Relaxed crystal structures

BiCuP2Se6 (P-31c), relaxed in r2SCAN+rVV10:
{"group": "P-31c", "cell": {"a": 6.539, "c": 13.308}, "sites": [["Bi", "2c", "1/3", "2/3", 0.25], ["Cu", "2a", 0, 0, 0.25], ["P", "4f", "1/3", "2/3", 0.6649], ["Se", "12i", 0.0299, 0.3262, 0.6203]]}

KBiP2Se6 (P21), relaxed in PBE+D3:
{"group": "P2_1", "cell": {"a": 10.156, "b": 7.518, "c": 6.877, "beta": 91.46}, "sites": [["Bi", "2a", 0.0144, 0.37, 0.7126], ["K", "2a", 0.5055, 0.5915, 0.8031], ["P", "2a", 0.8218, 0.3806, 0.1897], ["P", "2a", 0.6986, 0.6054, 0.303], ["Se", "2a", 0.0206, 0.5026, 0.1449], ["Se", "2a", 0.4998, 0.5156, 0.3347], ["Se", "2a", 0.734, 0.2828, 0.917], ["Se", "2a", 0.813, 0.6972, 0.5685], ["Se", "2a", 0.8195, 0.1835, 0.4314], ["Se", "2a", 0.7278, 0.8135, 0.0829]]}

BaPbP2S6 (P21), relaxed in r2SCAN+rVV10:
{"group": "P2_1", "cell": {"a": 9.685, "b": 7.559, "c": 6.694, "beta": 91.53}, "sites": [["Pb", "2a", 0.0006, 0.383, 0.717], ["Ba", "2a", 0.4986, 0.6033, 0.79], ["P", "2a", 0.8229, 0.3929, 0.192], ["P", "2a", 0.6954, 0.6164, 0.3013], ["S", "2a", 0.0122, 0.4979, 0.1528], ["S", "2a", 0.4996, 0.5261, 0.3193], ["S", "2a", 0.729, 0.3063, 0.9354], ["S", "2a", 0.7872, 0.6982, 0.5599], ["S", "2a", 0.8127, 0.2056, 0.4086], ["S", "2a", 0.7145, 0.8018, 0.0847]]}

BaPbP2S6 (Pc), relaxed in r2SCAN+rVV10:
{"group": "Pn", "cell": {"a": 9.654, "b": 7.594, "c": 6.694, "beta": 91.3}, "sites": [["Pb", "2a", 0.251, 0.1279, 0.965], ["Ba", "2a", 0.7489, 0.3491, 0.0388], ["P", "2a", 0.0646, 0.1398, 0.4351], ["P", "2a", 0.9368, 0.3623, 0.5474], ["S", "2a", 0.257, 0.2339, 0.3929], ["S", "2a", 0.7431, 0.26, 0.5658], ["S", "2a", 0.9718, 0.0441, 0.1827], ["S", "2a", 0.0309, 0.4343, 0.8082], ["S", "2a", 0.0478, 0.9629, 0.6611], ["S", "2a", 0.9472, 0.5576, 0.3418]]}

PbMgP2S6 (R3), relaxed in r2SCAN+rVV10:
{"group": "R3", "cell": {"a": 6.374, "c": 19.618}, "sites": [["Mg", "3a", "1/3", "2/3", 0], ["Pb", "3a", "2/3", "1/3", 0.0085], ["P", "3a", 0, 0, 0.0606], ["P", "3a", 0, 0, 0.9469], ["S", "9b", 0.2738, 0.3313, 0.0895], ["S", "9b", 0.034, 0.3217, 0.9173]]}

SrPbP2S6 (P21), relaxed in r2SCAN+rVV10:
{"group": "P2_1", "cell": {"a": 9.397, "b": 7.51, "c": 6.641, "beta": 91.64}, "sites": [["Pb", "2a", -0.0003, 0.383, 0.7129], ["Sr", "2a", 0.4999, 0.6117, 0.7913], ["P", "2a", 0.8171, 0.392, 0.1878], ["P", "2a", 0.6859, 0.6102, 0.3133], ["S", "2a", 0.0117, 0.4974, 0.1453], ["S", "2a", 0.4905, 0.506, 0.3491], ["S", "2a", 0.7139, 0.3088, 0.9317], ["S", "2a", 0.7874, 0.6925, 0.5698], ["S", "2a", 0.8088, 0.1994, 0.4017], ["S", "2a", 0.6945, 0.8015, 0.0978]]}

BaSnP2S6 (P21), relaxed in r2SCAN+rVV10:
{"group": "P2_1", "cell": {"a": 9.586, "b": 7.671, "c": 6.668, "beta": 91.19}, "sites": [["Sn", "2a", -0.0026, 0.348, 0.7004], ["Ba", "2a", 0.4961, 0.6079, 0.7912], ["P", "2a", 0.8249, 0.4042, 0.1953], ["P", "2a", 0.6924, 0.6233, 0.2982], ["S", "2a", 0.017, 0.509, 0.162], ["S", "2a", 0.4964, 0.5294, 0.3178], ["S", "2a", 0.7343, 0.316, 0.9361], ["S", "2a", 0.7859, 0.7029, 0.5564], ["S", "2a", 0.8131, 0.2156, 0.4088], ["S", "2a", 0.7136, 0.8043, 0.0803]]}

RbBiP2S6 (P21), relaxed in r2SCAN+rVV10:
{"group": "P2_1", "cell": {"a": 10.139, "b": 7.355, "c": 6.691, "beta": 92.76}, "sites": [["Bi", "2a", 0.0169, 0.37, 0.7171], ["Rb", "2a", 0.4988, 0.6031, 0.7894], ["P", "2a", 0.8299, 0.3982, 0.1837], ["P", "2a", 0.7081, 0.6309, 0.2875], ["S", "2a", 0.0134, 0.5138, 0.1539], ["S", "2a", 0.5224, 0.5566, 0.3059], ["S", "2a", 0.7525, 0.309, 0.9216], ["S", "2a", 0.8118, 0.7131, 0.5435], ["S", "2a", 0.8305, 0.2105, 0.41], ["S", "2a", 0.7406, 0.8221, 0.0761]]}

CsSbP2S6 (P21), relaxed in r2SCAN+rVV10:
{"group": "P2_1", "cell": {"a": 10.143, "b": 7.588, "c": 6.928, "beta": 92.98}, "sites": [["Sb", "2a", 0.0148, 0.345, 0.6984], ["Cs", "2a", 0.4977, 0.6067, 0.7761], ["P", "2a", 0.8349, 0.4167, 0.1993], ["P", "2a", 0.7106, 0.6492, 0.2741], ["S", "2a", 0.0202, 0.5309, 0.1836], ["S", "2a", 0.5236, 0.5847, 0.2865], ["S", "2a", 0.7643, 0.3232, 0.946], ["S", "2a", 0.8086, 0.7343, 0.5267], ["S", "2a", 0.8302, 0.2361, 0.4183], ["S", "2a", 0.7568, 0.827, 0.0699]]}
